Relaxed structures: Pnma HfSi(001) on P-62m Pd2Si(10-10)

5 cells of HfSi(001) on 6 of Pd2Si(10-10), with [1-20] along [0001]; the film is strained by +4.0% and +1.1% in the plane and −1.1% along its normal. The learned potential PET-MAD placed the film on the substrate, for up to three pairs of terminations. DFT then relaxed up to 6 Å on each side of the interface, with the rest of the substrate held and the rest of the film rigid, and the same atoms of each slab alone.

The interface (50 Hf, 108 Pd and 104 Si atoms), relaxed in r2SCAN+rVV10:
262
Lattice="-10.4752 0 0 -3.4917 -12.9312 0 0 0 43.2" pbc="T T F"
Pd -12.221 -11.217 7.519
Pd -8.729 -11.217 7.519
Pd -5.238 -11.217 7.519
Pd -8.729 -4.751 7.519
Pd -5.238 -4.751 7.519
Pd -1.746 -4.751 7.519
Si -10.474 -9.581 7.581
Si -6.982 -9.581 7.581
Si -3.49 -9.581 7.581
Si -10.474 -3.115 7.581
Si -6.982 -3.115 7.581
Si -3.49 -3.115 7.581
Pd -10.473 -7.028 7.843
Pd -6.982 -7.028 7.843
Pd -3.49 -7.028 7.843
Pd -10.473 -0.562 7.843
Pd -6.982 -0.562 7.843
Pd -3.49 -0.562 7.843
Pd -12.221 -8.803 9.02
Pd -8.729 -8.803 9.02
Pd -5.237 -8.803 9.02
Pd -8.729 -2.337 9.02
Pd -5.237 -2.337 9.02
Pd -1.746 -2.337 9.02
Si -12.219 -12.842 9.354
Si -8.727 -12.842 9.354
Si -5.236 -12.842 9.354
Si -8.727 -6.376 9.354
Si -5.236 -6.376 9.354
Si -1.744 -6.376 9.354
Pd -10.476 -10.915 9.768
Pd -6.984 -10.915 9.768
Pd -3.492 -10.915 9.768
Pd -10.476 -4.45 9.768
Pd -6.984 -4.45 9.768
Pd -3.492 -4.45 9.768
Pd -10.475 -7.773 10.949
Pd -6.983 -7.773 10.949
Pd -3.491 -7.773 10.949
Pd -10.475 -1.307 10.949
Pd -6.983 -1.307 10.949
Pd -3.491 -1.307 10.949
Si -12.218 -9.694 11.268
Si -8.726 -9.694 11.268
Si -5.234 -9.694 11.268
Si -8.726 -3.229 11.268
Si -5.234 -3.229 11.268
Si -1.742 -3.229 11.268
Pd -12.222 -12.088 11.624
Pd -8.73 -12.088 11.624
Pd -5.238 -12.088 11.624
Pd -8.73 -5.623 11.624
Pd -5.238 -5.623 11.624
Pd -1.746 -5.623 11.624
Pd -10.475 -10.387 13.115
Pd -6.984 -10.387 13.115
Pd -3.492 -10.387 13.115
Pd -12.221 -8.178 13.115
Pd -8.729 -8.178 13.115
Pd -5.238 -8.178 13.115
Si -10.475 -6.466 13.115
Si -6.984 -6.466 13.115
Si -3.492 -6.466 13.115
Pd -10.475 -3.922 13.115
Pd -6.984 -3.922 13.115
Pd -3.492 -3.922 13.115
Pd -8.729 -1.712 13.115
Pd -5.238 -1.712 13.115
Pd -1.746 -1.712 13.115
Si -6.983 0 13.115
Si -3.492 0 13.115
Si 0 0 13.115
Pd -12.221 -12.075 14.598
Pd -8.729 -12.075 14.598
Pd -5.238 -12.075 14.598
Pd -8.729 -5.609 14.598
Pd -5.238 -5.609 14.598
Pd -1.746 -5.609 14.598
Si -12.221 -9.698 14.981
Si -8.729 -9.698 14.981
Si -5.238 -9.698 14.981
Si -8.729 -3.233 14.981
Si -5.238 -3.233 14.981
Si -1.746 -3.233 14.981
Pd -10.475 -7.737 15.318
Pd -6.984 -7.737 15.318
Pd -3.492 -7.737 15.318
Pd -10.475 -1.272 15.318
Pd -6.983 -1.272 15.318
Pd -3.492 -1.272 15.318
Pd -10.475 -10.97 16.511
Pd -6.984 -10.97 16.511
Pd -3.492 -10.97 16.511
Pd -10.475 -4.505 16.511
Pd -6.984 -4.505 16.511
Pd -3.492 -4.505 16.511
Si -8.729 -6.466 16.847
Si -5.238 -6.466 16.847
Si -1.746 -6.466 16.847
Si -8.729 0 16.847
Si -5.238 0 16.847
Si -1.746 0 16.847
Pd -12.221 -8.842 17.231
Pd -8.729 -8.842 17.231
Pd -5.238 -8.842 17.231
Pd -8.729 -2.377 17.231
Pd -5.238 -2.377 17.231
Pd -1.746 -2.377 17.231
Pd -12.169 -11.426 18.649
Pd -7.053 -7.128 18.634
Pd -8.787 -4.875 18.647
Pd -8.721 -11.48 18.717
Pd -5.253 -11.43 18.683
Si -10.384 -9.728 18.688
Si -7.028 -9.739 18.702
Si -3.475 -9.653 18.672
Pd -3.478 -7.151 18.73
Pd -10.395 -7.133 18.681
Pd -5.223 -4.97 18.696
Pd -1.737 -4.946 18.699
Si -10.495 -3.237 18.7
Pd -10.468 -0.719 18.74
Si -3.512 -3.287 18.777
Si -6.981 -3.234 18.751
Pd -3.536 -0.816 18.828
Pd -6.99 -0.798 18.884
Pd -12.047 -8.812 20.077
Pd -5.34 -8.788 20.097
Pd -8.657 -8.919 20.311
Pd -1.658 -2.514 20.352
Si -1.819 -0.145 20.416
Si -8.667 -6.512 20.498
Pd -5.239 -2.63 20.472
Pd -8.975 -2.441 20.475
Si -12.39 -12.906 20.568
Pd -3.367 -10.863 20.74
Si -1.76 -6.502 20.675
Pd -7.055 -4.811 20.697
Si -5.168 -0.021 20.665
Si -5.274 -6.496 20.777
Pd -10.48 -11.094 20.882
Pd -6.993 -11.104 20.916
Pd -10.493 -4.866 20.946
Pd -3.462 -4.875 20.881
Pd -7.021 -0.904 21.83
Pd -3.374 -8.095 22.008
Pd -10.313 -7.427 21.989
Pd -3.53 -1.11 22.084
Si -5.259 -9.727 22.189
Si -12.152 -9.688 22.264
Si -7.368 -3.192 22.293
Si -10.783 -2.919 22.293
Pd -4.98 -12.1 22.475
Pd -7.123 -6.784 22.587
Si -9.625 -9.665 22.729
Si -4.378 -3.66 22.675
Pd -12.413 -12.001 22.872
Pd -9.017 -12.01 23.21
Pd -4.424 -6.101 23.298
Pd -1.848 -4.439 23.269
Pd -7.266 -9.564 23.419
Pd -9.115 -1.823 23.482
Hf -8.981 -4.84 24.058
Si -8.879 -7.624 24.152
Si -6.234 -4.878 24.2
Hf -3.76 -10.067 24.344
Hf -11.71 -7.606 24.265
Si -3.194 -2.358 24.312
Hf -5.957 -2.131 24.311
Si -3.784 -12.863 24.351
Hf -6.63 -12.612 24.415
Si -11.504 -10.297 24.482
Si -3.729 -7.521 25.338
Si -11.368 -5.074 25.421
Si -9.156 -12.697 25.527
Si -6.351 -10.151 25.546
Hf -6.438 -7.364 25.455
Hf -0.788 -2.306 25.502
Hf -11.901 -12.653 25.629
Hf -9.145 -9.976 25.605
Hf -3.691 -4.76 25.566
Si -8.456 -2.47 25.595
Hf -9.554 -6.903 26.759
Hf -6.755 -4.287 26.801
Hf -4.612 -12.046 26.856
Hf -12.355 -9.445 26.878
Si -4.612 -9.262 26.919
Si -1.877 -6.733 26.878
Si -9.527 -4.186 26.853
Hf -3.95 -1.68 26.86
Si -7.382 -11.866 26.97
Si -6.675 -1.536 26.956
Si -7.082 -6.707 28.01
Si -1.461 -1.566 28.03
Hf -9.874 -12.017 28.147
Si -12.63 -11.902 28.072
Hf -7.087 -9.425 28.127
Si -9.858 -9.288 28.062
Hf -4.329 -6.841 28.103
Hf -1.515 -4.302 28.086
Si -4.283 -4.113 28.066
Hf -9.191 -1.722 28.122
Hf -6.738 -12.601 29.429
Hf -3.944 -10.015 29.429
Hf -11.626 -7.429 29.429
Hf -8.833 -4.843 29.429
Hf -6.039 -2.256 29.429
Si -3.973 -12.751 29.513
Si -11.655 -10.165 29.513
Si -8.862 -7.579 29.513
Si -6.068 -4.992 29.513
Si -3.275 -2.406 29.513
Si -9.211 -12.751 30.626
Si -6.418 -10.165 30.626
Si -3.624 -7.579 30.626
Si -11.306 -4.993 30.626
Si -8.513 -2.406 30.626
Hf -11.975 -12.602 30.708
Hf -9.181 -10.016 30.708
Hf -6.388 -7.43 30.708
Hf -3.594 -4.843 30.708
Hf -0.801 -2.257 30.708
Hf -4.661 -12.028 32.027
Hf -12.343 -9.442 32.027
Hf -9.549 -6.855 32.027
Hf -6.756 -4.269 32.027
Hf -3.962 -1.683 32.027
Si -7.419 -11.88 32.067
Si -4.625 -9.294 32.067
Si -1.832 -6.708 32.067
Si -9.514 -4.121 32.067
Si -6.721 -1.535 32.067
Hf -9.912 -12.01 33.246
Si -12.67 -11.865 33.232
Hf -7.119 -9.424 33.246
Si -9.877 -9.279 33.232
Hf -4.326 -6.837 33.246
Si -7.084 -6.692 33.232
Hf -1.532 -4.251 33.246
Si -4.29 -4.106 33.232
Hf -9.214 -1.665 33.246
Si -1.497 -1.52 33.232
Hf -6.777 -12.564 34.589
Hf -3.983 -9.978 34.589
Hf -11.665 -7.391 34.589
Hf -8.871 -4.805 34.589
Hf -6.078 -2.219 34.589
Si -3.986 -12.742 34.791
Si -11.668 -10.156 34.791
Si -8.875 -7.569 34.791
Si -6.082 -4.983 34.791
Si -3.288 -2.397 34.791
Hf -11.826 -12.752 35.69
Hf -9.032 -10.165 35.69
Hf -6.239 -7.579 35.69
Hf -3.445 -4.993 35.69
Hf -0.652 -2.407 35.69
Si -9.185 -12.784 35.783
Si -6.392 -10.197 35.783
Si -3.599 -7.611 35.783
Si -11.28 -5.025 35.783
Si -8.487 -2.439 35.783

The strained slab of Pnma HfSi(001) alone (50 Hf and 50 Si atoms), relaxed in r2SCAN+rVV10:
100
Lattice="-10.4752 0 0 -3.4917 -12.9312 0 0 0 25.6" pbc="T T F"
Si -3.891 -12.779 7.071
Si -11.573 -10.193 7.071
Si -8.78 -7.606 7.071
Si -5.986 -5.02 7.071
Si -3.193 -2.434 7.071
Hf -6.518 -12.756 7.169
Hf -3.725 -10.17 7.169
Hf -11.407 -7.584 7.169
Hf -8.613 -4.998 7.169
Hf -5.82 -2.411 7.169
Si -9.136 -12.76 8.066
Si -6.343 -10.174 8.066
Si -3.549 -7.588 8.066
Si -11.231 -5.002 8.066
Si -8.438 -2.416 8.066
Hf -11.959 -12.554 8.285
Hf -9.165 -9.968 8.285
Hf -6.372 -7.382 8.285
Hf -3.579 -4.795 8.285
Hf -0.785 -2.209 8.285
Hf -4.63 -12.001 9.632
Si -7.372 -11.868 9.647
Hf -12.312 -9.415 9.632
Si -4.579 -9.282 9.647
Hf -9.518 -6.829 9.632
Si -12.261 -6.696 9.647
Hf -6.725 -4.243 9.632
Si -9.467 -4.109 9.647
Hf -3.931 -1.656 9.632
Si -6.674 -1.523 9.647
Hf -9.843 -12.029 10.817
Si -12.594 -11.884 10.785
Hf -7.05 -9.443 10.817
Si -9.801 -9.298 10.785
Hf -4.257 -6.857 10.817
Si -7.008 -6.712 10.785
Hf -1.463 -4.27 10.817
Si -4.214 -4.125 10.785
Hf -9.145 -1.684 10.817
Si -1.421 -1.539 10.785
Si -3.922 -12.744 12.245
Hf -6.686 -12.594 12.161
Si -11.604 -10.158 12.245
Hf -3.893 -10.008 12.161
Si -8.81 -7.572 12.245
Hf -11.575 -7.422 12.161
Si -6.017 -4.985 12.245
Hf -8.781 -4.836 12.161
Si -3.223 -2.399 12.245
Hf -5.988 -2.249 12.161
Si -9.16 -12.744 13.358
Hf -11.923 -12.595 13.441
Si -6.366 -10.158 13.358
Hf -9.13 -10.009 13.441
Si -3.573 -7.572 13.358
Hf -6.336 -7.423 13.441
Si -11.255 -4.986 13.358
Hf -3.543 -4.836 13.441
Si -8.461 -2.399 13.358
Hf -0.75 -2.25 13.441
Hf -4.609 -12.021 14.759
Si -7.367 -11.873 14.799
Hf -12.291 -9.435 14.759
Si -4.574 -9.287 14.799
Hf -9.498 -6.848 14.759
Si -12.256 -6.701 14.799
Hf -6.704 -4.262 14.759
Si -9.462 -4.114 14.799
Hf -3.911 -1.676 14.759
Si -6.669 -1.528 14.799
Hf -9.861 -12.003 15.979
Si -12.619 -11.858 15.964
Hf -7.068 -9.417 15.979
Si -9.826 -9.272 15.964
Hf -4.274 -6.83 15.979
Si -7.032 -6.685 15.964
Hf -1.481 -4.244 15.979
Si -4.239 -4.099 15.964
Hf -9.163 -1.658 15.979
Si -1.445 -1.513 15.964
Hf -6.725 -12.557 17.321
Hf -3.932 -9.971 17.321
Hf -11.613 -7.385 17.321
Hf -8.82 -4.798 17.321
Hf -6.027 -2.212 17.321
Si -3.935 -12.735 17.523
Si -11.617 -10.149 17.523
Si -8.823 -7.562 17.523
Si -6.03 -4.976 17.523
Si -3.237 -2.39 17.523
Hf -11.774 -12.745 18.422
Hf -8.981 -10.159 18.422
Hf -6.187 -7.572 18.422
Hf -3.394 -4.986 18.422
Hf -11.076 -2.4 18.422
Si -9.134 -12.777 18.515
Si -6.34 -10.19 18.515
Si -3.547 -7.604 18.515
Si -11.229 -5.018 18.515
Si -8.435 -2.432 18.515

The interface (50 Hf, 108 Pd and 104 Si atoms), relaxed in r2SCAN+rVV10:
262
Lattice="-10.4752 0 0 -3.4917 -12.9312 0 0 0 43.2" pbc="T T F"
Pd -10.478 -8.151 7.418
Pd -6.987 -8.151 7.418
Pd -3.495 -8.151 7.418
Pd -10.478 -1.686 7.418
Pd -6.987 -1.686 7.418
Pd -3.495 -1.686 7.418
Si -12.222 -9.762 7.678
Si -8.73 -9.762 7.678
Si -5.239 -9.762 7.678
Si -8.73 -3.296 7.678
Si -5.239 -3.296 7.678
Si -1.747 -3.296 7.678
Pd -12.224 -12.163 7.892
Pd -8.732 -12.163 7.892
Pd -5.24 -12.163 7.892
Pd -8.732 -5.698 7.892
Pd -5.24 -5.698 7.892
Pd -1.748 -5.698 7.892
Pd -10.477 -10.438 9.38
Pd -6.985 -10.438 9.38
Pd -3.493 -10.438 9.38
Si -10.478 -6.476 9.36
Si -6.986 -6.476 9.36
Si -3.494 -6.476 9.36
Pd -10.477 -3.973 9.38
Pd -6.985 -3.973 9.38
Pd -3.493 -3.973 9.38
Si -6.986 -0.01 9.36
Si -3.494 -0.01 9.36
Si -0.002 -0.01 9.36
Pd -12.223 -8.16 9.547
Pd -8.732 -8.16 9.547
Pd -5.24 -8.16 9.547
Pd -8.732 -1.694 9.547
Pd -5.24 -1.694 9.547
Pd -1.748 -1.694 9.547
Pd -12.223 -12.073 10.894
Pd -8.731 -12.073 10.894
Pd -5.239 -12.073 10.894
Pd -8.731 -5.607 10.894
Pd -5.239 -5.607 10.894
Pd -1.748 -5.607 10.894
Si -12.214 -9.723 11.319
Si -8.722 -9.723 11.319
Si -5.23 -9.723 11.319
Si -8.722 -3.257 11.319
Si -5.23 -3.257 11.319
Si -1.739 -3.257 11.319
Pd -10.476 -7.684 11.686
Pd -6.984 -7.684 11.686
Pd -3.492 -7.684 11.686
Pd -10.476 -1.218 11.686
Pd -6.984 -1.218 11.686
Pd -3.492 -1.218 11.686
Pd -10.475 -10.97 12.81
Pd -6.984 -10.97 12.81
Pd -3.492 -10.97 12.81
Pd -10.475 -4.505 12.81
Pd -6.984 -4.505 12.81
Pd -3.492 -4.505 12.81
Si -8.729 -6.466 13.147
Si -5.238 -6.466 13.147
Si -1.746 -6.466 13.147
Si -8.729 0 13.147
Si -5.238 0 13.147
Si -1.746 0 13.147
Pd -12.221 -8.842 13.53
Pd -8.729 -8.842 13.53
Pd -5.238 -8.842 13.53
Pd -8.729 -2.377 13.53
Pd -5.238 -2.377 13.53
Pd -1.746 -2.377 13.53
Pd -12.221 -11.411 15.013
Pd -8.729 -11.411 15.013
Pd -5.238 -11.411 15.013
Si -10.475 -9.698 15.013
Si -6.984 -9.698 15.013
Si -3.492 -9.698 15.013
Pd -10.475 -7.154 15.013
Pd -6.984 -7.154 15.013
Pd -3.492 -7.154 15.013
Pd -8.729 -4.945 15.013
Pd -5.238 -4.945 15.013
Pd -1.746 -4.945 15.013
Si -10.475 -3.233 15.013
Si -6.984 -3.233 15.013
Si -3.492 -3.233 15.013
Pd -10.475 -0.689 15.013
Pd -6.983 -0.689 15.013
Pd -3.492 -0.689 15.013
Pd -12.221 -8.842 16.496
Pd -8.729 -8.842 16.496
Pd -5.238 -8.842 16.496
Pd -8.729 -2.377 16.496
Pd -5.238 -2.377 16.496
Pd -1.746 -2.377 16.496
Si -8.729 -6.466 16.88
Si -5.238 -6.466 16.88
Si -1.746 -6.466 16.88
Si -8.729 0 16.88
Si -5.238 0 16.88
Si -1.746 0 16.88
Pd -10.475 -10.97 17.216
Pd -6.984 -10.97 17.216
Pd -3.492 -10.97 17.216
Pd -10.475 -4.505 17.216
Pd -6.984 -4.505 17.216
Pd -3.492 -4.505 17.216
Pd -3.42 -7.615 18.288
Pd -10.485 -1.153 18.336
Pd -3.555 -1.057 18.255
Pd -7.031 -7.76 18.45
Pd -6.92 -1.245 18.438
Pd -10.449 -7.856 18.463
Si -5.229 -9.695 18.669
Si -8.726 -3.254 18.744
Si -5.367 -3.187 18.745
Si -1.548 -3.246 18.671
Si -12.18 -9.695 18.769
Si -8.758 -9.652 18.781
Pd -12.178 -12.076 19.149
Pd -8.78 -5.653 19.148
Pd -5.312 -5.621 19.077
Pd -8.742 -11.99 19.222
Pd -5.264 -11.971 19.188
Pd -1.562 -5.685 19.15
Pd -3.431 -3.886 20.021
Pd -5.05 -8.2 20.424
Si -3.435 -6.439 20.449
Pd -1.898 -1.544 20.366
Si -6.989 -6.371 20.613
Pd -10.44 -3.967 20.571
Pd -7.051 -3.899 20.575
Pd -8.761 -1.689 20.57
Si -0.008 -0.005 20.607
Pd -3.37 -10.438 20.681
Pd -6.997 -10.324 20.744
Pd -12.191 -8.144 20.664
Pd -8.798 -8.128 20.719
Pd -5.062 -1.694 20.675
Si -6.961 -0.085 20.658
Si -7.019 -12.736 20.805
Pd -10.547 -10.449 20.756
Si -10.452 -6.417 20.914
Pd -5.03 -5.333 21.865
Si -2.32 -3.177 21.949
Pd -1.909 -5.529 22.134
Pd -12.233 -12.256 22.261
Pd -5.032 -12.108 22.288
Pd -8.93 -12.215 22.413
Si -8.905 -9.78 22.394
Si -5.124 -9.763 22.396
Pd -8.662 -5.73 22.438
Pd -10.769 -1.926 22.429
Si -12.488 -9.682 22.542
Pd -6.636 -7.761 22.483
Si -8.734 -3.324 22.509
Pd -6.877 -1.833 22.711
Pd -3.587 -7.764 22.808
Si -4.905 -3.125 22.909
Pd -3.402 -1.093 23.027
Pd -10.713 -7.878 23.14
Si -8.167 -10.93 24.412
Hf -10.895 -10.72 24.416
Si -2.574 -5.969 24.395
Hf -5.342 -5.76 24.424
Hf -10.34 -0.368 24.435
Si -7.669 -0.41 24.36
Si -5.363 -8.463 24.451
Hf -8.195 -8.216 24.485
Hf -2.455 -3.316 24.498
Si -10.261 -3.156 24.458
Si -2.384 -0.658 25.362
Hf -5.156 -0.479 25.415
Hf -5.714 -10.857 25.537
Si -2.979 -10.906 25.516
Si -7.865 -5.725 25.463
Si -5.058 -3.258 25.506
Hf -7.803 -2.966 25.477
Si -10.665 -8.331 25.578
Hf -2.923 -8.249 25.632
Hf -10.616 -5.617 25.562
Hf -11.709 -12.784 26.92
Hf -8.937 -10.21 26.934
Hf -6.12 -7.643 26.934
Hf -3.317 -5.106 26.911
Hf -11.018 -2.42 26.935
Si -3.997 -12.646 27.003
Si -11.662 -10.08 27.017
Si -8.866 -7.454 27.018
Si -6.075 -4.908 26.993
Si -3.296 -2.329 26.971
Si -9.203 -12.684 28.043
Si -6.413 -10.11 28.059
Si -3.62 -7.516 28.108
Si -11.292 -4.906 28.073
Si -8.502 -2.323 28.055
Hf -6.473 -12.838 28.15
Hf -3.659 -10.234 28.191
Hf -11.345 -7.634 28.189
Hf -8.54 -5.04 28.167
Hf -5.756 -2.478 28.163
Hf -10.971 -10.803 29.484
Hf -8.178 -8.217 29.484
Hf -5.384 -5.631 29.484
Hf -2.591 -3.045 29.484
Hf -10.273 -0.459 29.484
Si -8.207 -10.953 29.568
Si -5.413 -8.367 29.568
Si -2.62 -5.781 29.568
Si -10.302 -3.195 29.568
Si -7.508 -0.608 29.568
Si -2.969 -10.953 30.681
Si -10.651 -8.367 30.681
Si -7.858 -5.781 30.681
Si -5.064 -3.195 30.681
Si -2.271 -0.608 30.681
Hf -5.733 -10.804 30.764
Hf -2.939 -8.218 30.764
Hf -10.621 -5.632 30.764
Hf -7.828 -3.045 30.764
Hf -5.034 -0.459 30.764
Hf -11.688 -12.816 32.082
Si -3.97 -12.668 32.122
Hf -8.894 -10.23 32.082
Si -11.652 -10.082 32.122
Hf -6.101 -7.644 32.082
Si -8.859 -7.496 32.122
Hf -3.307 -5.058 32.082
Si -6.065 -4.91 32.122
Hf -10.989 -2.471 32.082
Si -3.272 -2.323 32.122
Hf -6.464 -12.798 33.302
Si -9.222 -12.653 33.287
Hf -3.671 -10.212 33.302
Si -6.429 -10.067 33.287
Hf -11.352 -7.626 33.302
Si -3.635 -7.481 33.287
Hf -8.559 -5.039 33.302
Si -11.317 -4.894 33.287
Hf -5.766 -2.453 33.302
Si -8.524 -2.308 33.287
Hf -11.01 -10.766 34.644
Hf -8.216 -8.18 34.644
Hf -5.423 -5.594 34.644
Hf -2.63 -3.007 34.644
Hf -10.312 -0.421 34.644
Si -8.22 -10.944 34.846
Si -5.426 -8.358 34.846
Si -2.633 -5.771 34.846
Si -10.315 -3.185 34.846
Si -7.521 -0.599 34.846
Hf -5.584 -10.954 35.745
Hf -2.79 -8.367 35.745
Hf -10.472 -5.781 35.745
Hf -7.679 -3.195 35.745
Hf -4.885 -0.609 35.745
Si -13.419 -10.986 35.839
Si -10.625 -8.399 35.839
Si -7.832 -5.813 35.839
Si -5.038 -3.227 35.839
Si -2.245 -0.641 35.839
